Relaxed structures from a DFT study of randomly placed interstitial C atoms in Cu (Fm-3m); 2.9 per 100 lattice sites

They can include metastable forms, forms that only their symmetry keeps from distorting, and reference structures, such as a clean host or a free molecule. Many lattices were held, and may come from another functional. Learned potentials proposed many of the starting structures, and made any amorphous part.

A periodic cell (6 C and 208 Cu atoms), relaxed in PBEsol with the lattice free:
214
Lattice="3.5872 -8.9882 9.0062 3.5857 -7.189 -10.8053 12.5896 5.4087 0.002" pbc="T T T"
Cu 16.157 -1.802 -10.778
Cu 5.385 -7.204 -8.992
Cu 10.787 -5.493 -9.002
Cu 7.189 -5.405 -8.991
Cu 8.874 -3.587 -8.997
C 10.778 -3.584 -9.006
Cu 12.679 -3.579 -9.012
Cu 16.153 -3.576 -8.992
Cu 14.385 -1.764 -9.002
Cu 5.371 -8.971 -7.241
Cu 9.006 -8.966 -7.226
Cu 3.585 -7.167 -7.219
Cu 7.192 -7.178 -7.218
Cu 10.788 -7.201 -7.197
Cu 5.398 -5.39 -7.214
Cu 8.974 -5.407 -7.186
Cu 12.591 -5.407 -7.193
Cu 16.148 -5.4 -7.239
Cu 7.183 -3.598 -7.182
Cu 14.369 -3.581 -7.215
Cu 12.584 -1.774 -7.202
Cu 14.386 0.03 -7.214
Cu 10.769 -3.587 -7.1
Cu 16.156 -3.566 -5.521
Cu 12.563 0.017 -5.498
Cu 5.273 -10.81 -5.419
C 7.184 -10.78 -5.4
Cu 9.097 -10.75 -5.415
Cu 10.806 -8.955 -5.403
Cu 7.203 -8.871 -5.411
Cu 9.003 -7.168 -5.402
Cu 12.581 -7.181 -5.403
Cu 16.14 -7.216 -5.418
Cu 5.401 -7.147 -5.424
Cu 3.611 -5.367 -5.421
Cu 7.191 -5.393 -5.401
Cu 10.78 -5.403 -5.391
Cu 14.361 -5.412 -5.424
Cu 5.409 -3.596 -5.407
Cu 8.97 -3.6 -5.381
Cu 12.573 -3.604 -5.403
Cu 7.189 -1.8 -5.395
Cu 10.746 -1.79 -5.401
Cu 14.373 -1.768 -5.429
Cu 9.007 -12.485 -3.592
Cu 10.808 -10.751 -3.595
Cu 14.365 -10.746 -3.616
Cu 9.006 -8.954 -3.583
Cu 12.575 -8.966 -3.601
Cu 16.156 -8.972 -3.602
Cu 5.493 -8.948 -3.567
Cu 10.779 -7.18 -3.598
Cu 14.35 -7.202 -3.599
Cu 17.938 -7.215 -3.581
Cu 3.608 -7.086 -3.598
Cu 7.215 -7.143 -3.588
Cu 16.137 -5.494 -3.584
Cu 5.404 -5.361 -3.595
Cu 8.992 -5.383 -3.596
Cu 12.558 -5.404 -3.597
Cu 3.628 -3.586 -3.596
Cu 7.189 -3.6 -3.597
Cu 10.77 -3.61 -3.607
Cu 14.275 -3.613 -3.59
C 16.178 -3.583 -3.621
Cu 12.549 -1.88 -3.587
Cu 5.418 -1.804 -3.597
Cu 8.965 -1.807 -3.596
Cu 7.204 -0.003 -3.601
Cu 10.659 0.018 -3.595
C 12.57 0.018 -3.59
Cu 14.474 0.06 -3.587
Cu 12.566 1.925 -3.6
Cu 7.192 -10.778 -3.492
Cu 14.368 -12.561 -1.905
Cu 7.175 -12.587 -1.764
Cu 10.785 -12.563 -1.795
Cu 5.382 -10.818 -1.778
Cu 9.007 -10.761 -1.772
Cu 12.555 -10.748 -1.813
Cu 16.166 -10.745 -1.806
Cu 7.227 -8.959 -1.778
Cu 10.781 -8.964 -1.796
Cu 14.357 -8.961 -1.799
Cu 17.949 -8.982 -1.776
Cu 8.998 -7.168 -1.794
Cu 12.558 -7.18 -1.799
Cu 16.155 -7.205 -1.778
Cu 5.417 -7.142 -1.784
Cu 3.609 -5.357 -1.77
Cu 7.203 -5.37 -1.793
Cu 10.773 -5.388 -1.797
Cu 14.338 -5.417 -1.77
Cu 1.808 -3.56 -1.763
Cu 5.412 -3.586 -1.787
Cu 8.993 -3.594 -1.804
Cu 12.547 -3.607 -1.782
Cu 3.624 -1.823 -1.788
Cu 7.2 -1.809 -1.801
Cu 10.75 -1.803 -1.782
Cu 14.368 -1.773 -1.76
Cu 5.429 -0.02 -1.801
Cu 8.959 0.005 -1.79
Cu 10.753 1.831 -1.783
Cu 12.563 3.613 -1.783
Cu 8.976 -14.388 -1.684
Cu 16.144 -3.58 -1.709
Cu 12.569 0.029 -1.684
Cu 5.405 -8.98 -0.098
Cu 7.178 -14.379 0.017
Cu 9.002 -12.575 0.026
Cu 7.218 -10.799 -0.016
Cu 10.769 -10.763 0.011
Cu 14.347 -10.666 0.008
Cu 9.013 -8.965 0.002
Cu 12.541 -8.953 0.006
Cu 16.16 -8.962 0.02
Cu 3.573 -7.159 0.001
Cu 7.224 -7.15 -0.005
Cu 10.776 -7.166 0.004
Cu 14.346 -7.191 0.008
Cu 17.969 -7.195 -0.001
Cu 5.408 -5.361 0
Cu 8.996 -5.37 0.004
Cu 12.556 -5.392 0.006
Cu 16.141 -5.413 0
Cu 3.6 -3.586 0.017
Cu 7.21 -3.579 -0.001
Cu 10.781 -3.59 0.005
Cu 14.331 -3.588 0.009
Cu 1.787 -1.809 0.022
Cu 5.41 -1.802 -0.002
Cu 8.99 -1.799 -0.001
Cu 12.561 -1.796 0.013
Cu 3.622 -0.021 0.01
Cu 7.197 -0.022 -0.005
Cu 10.762 0.006 0.015
Cu 14.38 0.025 0.02
Cu 5.406 1.781 -0.002
Cu 8.99 1.789 -0.019
Cu 12.569 1.824 0.024
Cu 10.79 3.612 -0.005
Cu 7.205 -12.591 1.796
Cu 5.393 -10.891 1.792
Cu 9.005 -10.79 1.806
Cu 12.538 -10.756 1.827
C 5.393 -8.986 1.799
Cu 7.306 -8.982 1.797
Cu 10.765 -8.972 1.809
Cu 14.335 -8.954 1.806
Cu 9.014 -7.16 1.804
Cu 12.546 -7.173 1.809
Cu 16.148 -7.177 1.793
Cu 5.404 -7.077 1.802
Cu 3.58 -5.38 1.786
Cu 7.223 -5.358 1.801
Cu 10.782 -5.37 1.803
Cu 14.334 -5.397 1.8
Cu 1.774 -3.595 1.785
Cu 5.415 -3.587 1.782
Cu 8.999 -3.576 1.798
Cu 12.567 -3.59 1.805
Cu 16.07 -3.593 1.78
Cu 3.602 -1.789 1.781
Cu 7.203 -1.791 1.797
Cu 10.783 -1.797 1.798
Cu 14.352 -1.78 1.795
Cu 5.394 -0.016 1.798
Cu 8.998 -0.018 1.799
Cu 12.569 0.004 1.784
Cu 10.783 1.793 1.793
Cu 3.589 -3.58 3.494
Cu 5.398 -12.575 3.592
Cu 7.222 -10.81 3.619
Cu 9.014 -8.986 3.615
Cu 12.54 -8.972 3.6
Cu 3.563 -7.207 3.58
Cu 7.232 -7.169 3.602
Cu 10.779 -7.17 3.606
Cu 14.332 -7.154 3.593
Cu 5.415 -5.371 3.579
Cu 9.007 -5.373 3.599
Cu 12.553 -5.375 3.609
Cu 16.147 -5.378 3.598
Cu 7.224 -3.571 3.586
Cu 10.777 -3.581 3.601
Cu 14.342 -3.589 3.593
Cu 9 -1.787 3.597
Cu 12.561 -1.792 3.589
Cu 10.781 -0.002 3.586
Cu 14.35 -0.013 3.571
Cu 5.407 -9.021 3.695
Cu 5.405 -7.194 5.313
Cu 5.405 -10.809 5.413
Cu 7.233 -9.013 5.407
Cu 9.018 -7.19 5.39
Cu 12.542 -7.164 5.406
Cu 3.558 -5.496 5.379
Cu 7.238 -5.374 5.378
Cu 10.772 -5.367 5.408
Cu 14.342 -5.359 5.401
Cu 8.985 -3.569 5.398
Cu 12.556 -3.576 5.395
Cu 16.145 -3.613 5.399
Cu 10.771 -1.789 5.393
Cu 14.345 -1.821 5.386
Cu 5.398 -9.108 7.207
Cu 3.485 -7.231 7.219
C 5.396 -7.198 7.219
Cu 7.307 -7.19 7.2
Cu 10.767 -7.191 7.191
Cu 9 -5.366 7.189
Cu 12.568 -5.376 7.189
Cu 14.339 -3.592 7.212

A periodic cell (6 C and 208 Cu atoms), relaxed in PBEsol with the lattice free:
214
Lattice="3.5869 -7.2069 -10.7848 -10.7855 3.5985 -7.1947 7.186 10.804 -3.5866" pbc="T T T"
C -1.791 5.372 -19.767
Cu 0.118 5.387 -19.768
Cu -3.603 1.756 -19.745
Cu -1.777 3.465 -19.746
Cu -5.374 -1.794 -17.962
Cu -3.603 -0.007 -17.96
Cu 1.803 5.391 -17.958
Cu 5.329 5.41 -17.988
Cu -1.796 1.76 -17.943
Cu -3.615 3.561 -17.946
Cu 0.014 3.565 -17.944
Cu -1.796 5.39 -17.858
Cu 0.027 7.207 -17.943
Cu -5.38 -3.589 -16.178
Cu -7.164 -1.785 -16.162
Cu -3.606 -1.792 -16.169
Cu -5.393 0.004 -16.166
Cu -1.817 -0.009 -16.168
Cu -3.606 1.788 -16.17
Cu -0.003 1.783 -16.166
Cu 3.556 1.794 -16.186
Cu -1.805 3.576 -16.163
Cu 1.785 3.59 -16.176
Cu 5.339 3.598 -16.202
Cu -3.609 5.385 -16.157
Cu 0.004 5.39 -16.16
Cu 3.561 5.399 -16.191
Cu -1.792 7.203 -16.157
Cu 1.785 7.195 -16.174
Cu -0.001 9 -16.175
Cu 5.35 5.409 -14.471
Cu -3.623 -3.595 -14.393
Cu -0.041 -3.577 -14.413
Cu -5.401 -1.8 -14.383
Cu -1.82 -1.8 -14.393
Cu 1.779 -1.791 -14.404
Cu -7.176 0.011 -14.374
Cu -3.616 0 -14.379
Cu -0.012 -0.013 -14.405
Cu 3.566 -0.016 -14.384
Cu -5.402 1.808 -14.385
Cu -1.821 1.792 -14.4
Cu 1.792 1.781 -14.391
Cu 5.348 1.786 -14.387
Cu -3.605 3.595 -14.385
Cu -0.011 3.592 -14.396
Cu 3.55 3.577 -14.394
Cu 7.166 3.601 -14.387
Cu -5.387 5.387 -14.379
Cu -1.801 5.391 -14.396
Cu 1.768 5.392 -14.388
Cu -3.584 7.187 -14.38
Cu -0.01 7.195 -14.382
Cu 3.547 7.209 -14.395
Cu -1.784 8.991 -14.381
Cu 1.753 8.985 -14.392
Cu -0.017 1.783 -12.685
Cu -0.106 -5.398 -12.629
C 1.801 -5.376 -12.603
Cu -1.839 -3.588 -12.613
Cu 1.796 -3.478 -12.595
Cu -3.621 -1.81 -12.609
Cu -0.03 -1.798 -12.608
Cu 3.606 -1.79 -12.587
Cu -8.964 0.001 -12.587
Cu -5.42 0 -12.604
Cu -1.827 -0.015 -12.623
Cu 1.806 -0.04 -12.599
Cu 5.362 -0.022 -12.558
Cu -7.179 1.809 -12.585
Cu -3.631 1.817 -12.615
Cu 3.586 1.761 -12.586
Cu 7.092 1.774 -12.552
Cu 5.357 3.492 -12.576
Cu -5.402 3.615 -12.59
Cu -1.825 3.618 -12.611
Cu 1.784 3.592 -12.592
Cu 9.013 3.678 -12.552
Cu -3.597 5.396 -12.595
Cu -0.013 5.402 -12.6
Cu 3.471 5.404 -12.569
C 5.382 5.387 -12.568
Cu -5.37 7.176 -12.6
Cu -1.8 7.183 -12.595
Cu 1.749 7.196 -12.572
Cu 5.39 7.294 -12.556
Cu 3.55 8.922 -12.561
Cu -3.561 8.974 -12.595
Cu -0.036 8.982 -12.578
Cu -1.785 10.794 -12.589
Cu 7.279 5.433 -12.543
Cu -3.637 -0.008 -10.895
Cu -0.008 -3.559 -10.794
Cu 3.633 -3.573 -10.768
Cu -1.816 -1.818 -10.81
Cu 1.817 -1.808 -10.767
Cu 5.393 -1.808 -10.77
Cu 0.01 -0.112 -10.788
Cu -7.207 -0.002 -10.801
Cu 3.6 -0.03 -10.763
Cu -8.963 1.807 -10.805
Cu -5.417 1.827 -10.804
Cu -1.921 1.823 -10.798
C -0.015 1.793 -10.777
Cu 1.895 1.783 -10.776
Cu -7.178 3.618 -10.794
Cu -3.63 3.642 -10.796
Cu 3.581 3.59 -10.758
Cu -0.028 3.7 -10.775
Cu -5.4 5.417 -10.786
Cu -1.819 5.416 -10.787
Cu 1.768 5.407 -10.768
Cu -3.594 7.183 -10.793
Cu -0.03 7.184 -10.783
Cu -5.36 8.952 -10.783
Cu -1.802 8.972 -10.784
Cu 1.746 8.981 -10.756
Cu -3.543 10.767 -10.797
Cu -0.038 10.793 -10.773
Cu -1.77 12.605 -10.796
Cu 1.826 -5.367 -10.704
Cu 5.361 1.773 -10.749
Cu 7.185 3.59 -10.73
Cu 5.401 5.393 -10.66
Cu 9.014 5.416 -10.749
Cu 3.565 7.203 -10.738
Cu 7.216 7.228 -10.734
Cu 1.832 -3.583 -8.958
Cu 0.035 -1.816 -8.96
Cu 3.601 -1.799 -8.971
Cu -5.519 -0.005 -8.985
C -3.611 0.031 -8.992
Cu 1.816 -0.018 -8.952
Cu 5.392 -0.012 -8.973
Cu -7.205 1.814 -9.001
Cu 3.605 1.787 -8.964
Cu -3.643 1.931 -8.961
Cu -8.951 3.603 -9.003
Cu -5.432 3.64 -8.983
Cu -1.825 3.642 -8.956
Cu 1.804 3.608 -8.964
Cu 5.394 3.579 -8.956
Cu -7.2 5.42 -8.987
Cu -3.613 5.408 -8.982
Cu -0.019 5.415 -8.969
Cu 3.577 5.38 -8.979
Cu 7.219 5.398 -8.963
Cu -5.391 7.198 -8.979
Cu -1.817 7.186 -8.982
Cu 1.764 7.193 -8.993
Cu 5.407 7.207 -8.97
Cu -3.578 8.964 -8.981
Cu -0.03 8.98 -8.985
Cu 3.575 9.002 -8.982
Cu -1.789 10.774 -8.98
Cu 1.742 10.807 -8.974
Cu -0.035 12.605 -8.98
Cu -1.707 -0.025 -8.948
Cu 0.008 1.811 -8.868
Cu 3.578 7.19 -7.295
Cu -1.783 -1.803 -7.152
Cu 1.821 -1.798 -7.166
Cu 3.602 0.005 -7.18
Cu -5.449 1.827 -7.171
Cu 1.818 1.801 -7.167
Cu -10.726 3.603 -7.205
Cu -7.195 3.618 -7.187
Cu -3.628 3.638 -7.173
Cu -0.007 3.617 -7.171
Cu 3.599 3.575 -7.196
Cu -5.412 5.42 -7.182
Cu -1.813 5.411 -7.185
Cu 1.769 5.38 -7.199
Cu 5.423 5.375 -7.216
Cu -3.601 7.191 -7.177
Cu -0.03 7.198 -7.196
Cu 7.238 7.192 -7.203
Cu -1.812 8.987 -7.186
Cu 1.751 9.012 -7.216
Cu 5.417 9 -7.212
Cu -0.028 10.79 -7.191
Cu 3.555 10.807 -7.24
Cu -3.628 0.012 -7.082
Cu 0.03 -0.011 -7.149
Cu -1.806 1.823 -7.141
Cu 0.023 -1.798 -5.381
Cu -1.791 -0.009 -5.389
Cu 1.827 0.009 -5.387
Cu -3.639 1.828 -5.397
Cu 0.016 1.806 -5.415
Cu 3.609 1.812 -5.391
Cu -5.423 3.616 -5.395
Cu -1.814 3.629 -5.411
Cu 1.794 3.589 -5.392
Cu 3.608 5.28 -5.403
Cu -3.613 5.412 -5.397
Cu -0.02 5.395 -5.394
Cu -1.801 7.197 -5.401
Cu 1.692 7.194 -5.401
C 3.604 7.183 -5.389
Cu 5.513 7.173 -5.423
Cu 7.245 8.998 -5.416
Cu 3.561 9.09 -5.427
Cu 5.414 10.733 -5.432
Cu -1.798 1.821 -3.724
Cu 5.421 8.994 -3.69
Cu 0.041 -0.002 -3.629
Cu 1.822 1.807 -3.613
Cu 0.017 3.618 -3.621
Cu 3.604 3.587 -3.588
Cu 1.785 5.382 -3.582
Cu 3.586 7.154 -3.491
Cu 0.122 1.81 -1.802
Cu 1.82 3.614 -1.797

A periodic cell (6 C and 208 Cu atoms), relaxed in PBEsol with the lattice free:
214
Lattice="0.0092 7.1883 10.7767 0.0096 -10.7803 7.1829 14.3836 -0.0032 0.0143" pbc="T T T"
Cu 0.013 -1.82 1.761
Cu 3.614 -1.805 1.793
Cu 7.181 -1.812 1.796
Cu 10.78 -1.811 1.799
Cu 1.834 -0.002 1.769
Cu 5.401 -0.014 1.776
Cu 8.966 -0.005 1.797
Cu 12.562 -0.02 1.769
Cu 10.755 -0.037 3.545
C 0.105 1.792 3.494
Cu 8.928 1.802 3.526
Cu 12.519 1.801 3.532
Cu 0.012 -3.593 3.562
Cu 3.614 -3.608 3.582
Cu 7.193 -3.615 3.577
Cu 10.784 -3.616 3.571
Cu 1.832 -1.825 3.564
Cu 5.403 -1.825 3.58
Cu 8.974 -1.834 3.558
Cu 12.584 -1.842 3.567
Cu 0.032 -0.121 3.556
Cu 3.645 -0.041 3.58
Cu 7.156 -0.017 3.555
Cu 1.982 1.776 3.618
Cu 5.386 1.788 3.576
Cu 8.937 -0.048 5.272
Cu 7.139 1.789 5.35
Cu 10.628 1.798 5.312
Cu 1.812 -7.184 5.358
Cu 5.412 -7.181 5.382
Cu 8.991 -7.175 5.386
Cu 12.57 -7.168 5.387
Cu 3.62 -5.392 5.357
Cu 7.2 -5.401 5.372
Cu 10.784 -5.39 5.371
Cu 14.376 -5.376 5.356
Cu 1.818 -3.59 5.354
Cu 5.403 -3.613 5.372
Cu 8.986 -3.636 5.355
Cu 12.587 -3.598 5.376
Cu 10.787 -1.852 5.358
Cu 0.032 -1.837 5.375
Cu 3.618 -1.822 5.373
Cu 7.167 -1.844 5.358
Cu 12.599 -0.132 5.384
Cu 1.859 -0.047 5.398
Cu 5.388 -0.026 5.375
Cu 0.093 1.771 5.449
Cu 3.65 1.781 5.413
Cu 1.882 3.595 5.416
C 12.503 1.779 5.507
Cu 1.832 -8.995 7.138
Cu 3.633 -7.197 7.148
Cu 14.371 -7.164 7.137
Cu 1.81 -5.385 7.055
Cu 7.196 -10.775 7.194
Cu 10.772 -10.772 7.203
Cu 5.412 -8.977 7.168
Cu 8.978 -8.964 7.197
Cu 12.55 -8.965 7.159
Cu 7.205 -7.17 7.176
Cu 10.764 -7.161 7.178
Cu 5.414 -5.393 7.159
Cu 8.987 -5.377 7.18
Cu 12.572 -5.375 7.161
Cu 3.622 -3.586 7.158
Cu 7.18 -3.626 7.173
Cu 10.797 -3.622 7.176
Cu 14.387 -3.583 7.17
Cu 8.986 -1.957 7.171
Cu 1.824 -1.793 7.172
Cu 5.385 -1.829 7.181
Cu 12.613 -1.839 7.199
C 8.989 -0.081 7.186
Cu 0.043 -0.042 7.218
Cu 3.631 -0.026 7.193
Cu 7.074 -0.031 7.193
Cu 10.9 -0.029 7.216
Cu 1.868 1.756 7.221
Cu 5.374 1.78 7.208
Cu 8.951 1.794 7.212
Cu 3.649 3.581 7.214
Cu 7.052 3.612 7.209
Cu 10.873 3.594 7.245
C 8.962 3.671 7.204
Cu 0.07 3.503 7.255
Cu 12.657 1.772 7.379
Cu 14.361 -8.981 8.819
Cu 1.848 -7.291 8.942
Cu 12.544 -7.155 8.942
Cu 3.658 -9.005 8.951
Cu 7.176 -8.98 8.954
Cu 10.76 -8.972 8.953
Cu 5.423 -7.187 8.956
Cu 8.972 -7.158 8.972
C 1.811 -5.389 8.955
Cu 3.721 -5.378 8.976
Cu 7.181 -5.38 8.972
Cu 10.786 -5.371 8.976
Cu 14.287 -5.353 8.968
Cu 5.421 -3.579 8.98
Cu 8.985 -3.614 8.992
Cu 12.569 -3.574 8.986
Cu 1.823 -3.482 8.978
Cu 0.012 -1.791 8.991
Cu 3.627 -1.789 8.991
Cu 7.186 -1.818 9.002
Cu 10.797 -1.822 9.008
Cu 1.836 -0.033 9.003
Cu 5.386 -0.013 9.012
Cu 0.072 1.757 9.049
Cu 3.614 1.773 9.016
Cu 7.152 1.789 9.046
Cu 1.864 3.572 9.029
Cu 5.38 3.588 9.027
Cu 3.632 5.397 9.015
Cu 7.173 5.415 9.02
Cu 10.785 5.417 9.039
Cu 8.992 -0.013 9.101
Cu 12.616 -0.043 9.054
Cu 10.814 1.782 9.076
Cu 8.982 3.602 9.119
Cu 12.605 3.587 9.077
Cu 0.026 5.376 9.113
Cu 7.165 -7.176 10.747
Cu 10.749 -7.145 10.739
Cu 3.672 -7.179 10.781
Cu 0.018 -7.083 10.752
Cu 5.43 -5.367 10.783
Cu 8.97 -5.36 10.763
Cu 12.555 -5.346 10.775
Cu 3.643 -3.556 10.802
Cu 7.198 -3.576 10.785
Cu 10.772 -3.576 10.788
Cu 14.385 -3.554 10.793
Cu 1.822 -1.781 10.805
Cu 5.41 -1.79 10.793
Cu 8.989 -1.804 10.804
Cu 12.592 -1.806 10.807
Cu 0.03 -0.014 10.806
Cu 3.613 -0.008 10.805
Cu 7.185 -0.008 10.813
Cu 10.803 -0.021 10.824
Cu 1.835 1.773 10.809
Cu 5.393 1.785 10.81
Cu 8.99 1.78 10.837
Cu 12.616 1.774 10.807
Cu 0.041 3.564 10.813
Cu 3.614 3.583 10.806
Cu 7.18 3.587 10.817
Cu 10.798 3.589 10.826
Cu 1.839 5.389 10.806
Cu 5.407 5.387 10.792
Cu 8.983 5.404 10.817
Cu 12.583 5.386 10.816
Cu 1.86 -5.353 10.859
Cu 8.932 -7.15 12.475
Cu 0.017 -5.336 12.5
Cu 5.4 -7.18 12.568
Cu 12.576 -7.087 12.583
Cu 3.66 -5.367 12.584
Cu 7.169 -5.346 12.574
Cu 10.767 -5.338 12.572
Cu 5.413 -3.565 12.588
Cu 8.98 -3.552 12.579
Cu 12.569 -3.559 12.583
Cu 1.844 -3.549 12.592
Cu 0.013 -1.78 12.579
Cu 3.621 -1.781 12.593
Cu 7.194 -1.785 12.588
Cu 10.794 -1.79 12.595
Cu 1.818 0.002 12.599
Cu 5.405 -0.001 12.59
Cu 8.996 -0.015 12.585
Cu 12.601 -0.002 12.592
Cu 0.022 1.782 12.587
Cu 3.615 1.785 12.593
Cu 7.194 1.785 12.588
Cu 10.806 1.782 12.583
Cu 1.829 3.573 12.582
Cu 5.402 3.582 12.581
Cu 8.993 3.58 12.571
Cu 12.602 3.569 12.574
Cu 9.001 1.783 14.349
C 0.045 -5.376 14.397
Cu 1.954 -5.383 14.382
Cu 5.383 -5.358 14.393
Cu 12.519 -5.337 14.411
Cu 8.988 -5.23 14.396
Cu 3.642 -3.557 14.389
Cu 7.18 -3.551 14.391
Cu 10.787 -3.539 14.398
Cu 14.397 -3.473 14.412
Cu 1.825 -1.77 14.382
Cu 5.415 -1.774 14.382
Cu 8.99 -1.787 14.382
Cu 12.585 -1.767 14.395
Cu 3.621 0.005 14.373
Cu 7.209 -0.001 14.371
Cu 10.791 0.002 14.371
Cu 14.391 -0.008 14.387
Cu 1.815 1.795 14.37
Cu 5.417 1.788 14.366
Cu 12.596 1.797 14.367
Cu 1.845 -3.58 16.177
Cu 5.42 -3.575 16.182
Cu 8.989 -3.552 16.205
Cu 12.572 -3.564 16.211
Cu 3.628 -1.785 16.159
Cu 7.207 -1.774 16.177
Cu 10.779 -1.771 16.181
Cu 14.394 -1.771 16.2
Cu 0.022 -3.597 17.945
Cu 3.634 -3.592 17.952
